Relaxed surfaces of Th2NOSb (I-4m2)

Miller indices refer to the conventional cell with roughly a = 4.1 Å, c = 12.7 Å. A slab's termination, or an adsorbate's site, needn't be the most stable one. Unless it was free, the lattice is the bulk crystal's, which may come from another functional.

A (103) slab (5 N, 5 O, 5 Sb and 10 Th atoms), relaxed in r2SCAN+rVV10 with the first 7 atoms held:
25
Lattice="4.0384 0 0 -2.0192 8.8282 0 0 0 28.8398" pbc="T T F"
O 2.019 7.007 12.217
N 0 5.622 13.685
Th 0 3.345 14.313
Sb 2.019 0.515 14.42
Th 2.019 6.514 14.526
O 2.019 4.236 15.154
N 0 2.851 16.623
N 2.019 2.2 7.861
Th 0 3.144 8.511
Sb 2.019 6.054 8.533
Th 0 8.806 8.518
O 0 0.89 9.277
N 0 8.401 10.772
Th 0 6.085 11.335
Sb 2.019 3.268 11.446
Th 0 0.456 11.589
Th 0 0.597 17.185
Sb 0 6.58 17.437
Th 2.019 3.763 17.485
O 2.019 1.446 18.075
N 0 0.111 19.575
Th 2.019 6.705 20.166
Th 2.019 1.031 20.307
Sb 0 3.787 20.317
O 0 7.58 20.971

A (001) slab (4 N, 4 O, 4 Sb and 8 Th atoms), relaxed in r2SCAN+rVV10:
20
Lattice="5.7112 0 0 0 5.7112 0 0 0 28.464" pbc="T T F"
Sb 0 0 8.127
Th 2.856 0 9.813
Th 0 2.856 9.813
O 4.265 1.446 11.044
N 1.484 1.484 11.013
N 4.228 4.228 11.013
O 1.446 4.265 11.044
Th 0 0 12.162
Th 2.856 2.856 12.329
Sb 2.856 0 14.232
Sb 0 2.856 14.232
Th 0 0 16.135
Th 2.856 2.856 16.302
O 1.41 1.41 17.42
O 4.301 4.301 17.42
N 4.339 1.372 17.451
N 1.372 4.339 17.451
Th 2.856 0 18.651
Th 0 2.856 18.651
Sb 2.856 2.856 20.337

A (105) slab (12 N, 12 O, 12 Sb and 24 Th atoms), relaxed in r2SCAN+rVV10 with the first 22 atoms held:
60
Lattice="8.0769 0 0 -2.0192 11.9655 0 0 0 28.6248" pbc="T T F"
Sb 2.019 5.151 12.145
Sb 6.058 5.151 12.145
Th 0 7.92 12.736
Th 4.038 7.92 12.736
N 0 10.281 12.687
N 4.038 10.281 12.687
Th 2.019 10.939 13.721
Th 6.058 10.939 13.721
O 2.019 8.578 13.771
O 6.058 8.578 13.771
Sb 2.019 1.743 14.312
Sb 6.058 1.743 14.312
Th 0 4.512 14.904
Th 4.038 4.512 14.904
N 0 6.874 14.854
N 4.038 6.874 14.854
O 2.019 5.17 15.938
O 6.058 5.17 15.938
Th 2.019 7.532 15.888
Th 6.058 7.532 15.888
Sb 0 10.301 16.48
Sb 4.038 10.301 16.48
Sb 0 0.392 7.913
N 2.001 5.167 8.462
N 6.08 5.17 8.461
Th 1.927 2.906 8.561
Th 6.153 2.907 8.561
Th 4.041 5.881 9.32
Th 0.002 5.97 9.349
O 4.04 3.403 9.356
O 0.002 3.577 9.581
Sb 2.03 8.641 9.962
Sb 6.045 8.554 10.051
N 2.051 1.734 10.537
N 6.028 1.736 10.537
Th -0.05 11.234 10.548
Th 4.089 11.237 10.55
O 0.001 0.014 11.645
Th 0.001 2.356 11.587
Th 4.04 2.37 11.566
O 2.019 11.961 11.555
Th -0.001 1.17 16.997
Th 4.038 1.18 17.035
N -0.002 3.499 17.022
N 4.04 3.495 17.154
O 2.022 1.738 18.095
O 6.053 1.74 18.096
Th 1.959 4.233 18.102
Th 6.118 4.237 18.104
Sb 0.016 6.939 18.597
Sb 4.023 6.871 18.666
Th 6.055 9.52 19.107
Th 2.017 9.631 19.139
N 6.056 11.851 19.062
N 4.037 0.066 19.246
Th 1.92 0.565 20.051
Th 6.155 0.567 20.052
O -0.013 10.238 20.139
O 4.049 10.241 20.139
Sb 0 3.068 20.745

A (116) slab (6 N, 6 O, 6 Sb and 12 Th atoms), relaxed in r2SCAN+rVV10:
30
Lattice="5.7112 0 0 0 10.7066 0 0 0 24.4328" pbc="T T F"
Sb 0.004 1.703 7.883
Th 5.687 5.107 7.909
N 1.33 6.956 8.028
O 4.377 7.012 8.002
Th 0.084 8.723 8.277
Th 2.835 2.641 9.492
O 1.423 4.629 9.594
N 4.245 4.633 9.56
Th 2.86 6.573 9.701
Sb 2.87 9.954 9.7
Th 5.706 0.487 11.23
N 1.433 2.348 11.355
O 4.27 2.356 11.352
Th 5.709 4.2 11.446
Sb 0.004 7.708 11.367
Th 2.853 8.923 12.987
O 1.415 0.061 13.081
N 4.288 0.069 13.078
Sb 2.86 5.415 13.066
Th 2.85 1.929 13.202
Sb 0.014 3.169 14.733
Th 0.004 6.551 14.732
O 4.279 8.494 14.838
N 1.389 8.49 14.873
Th 5.691 10.482 14.941
Th 2.94 4.4 16.156
O 1.521 6.112 16.43
N 4.185 6.167 16.405
Sb 2.859 0.714 16.549
Th 2.831 8.016 16.524
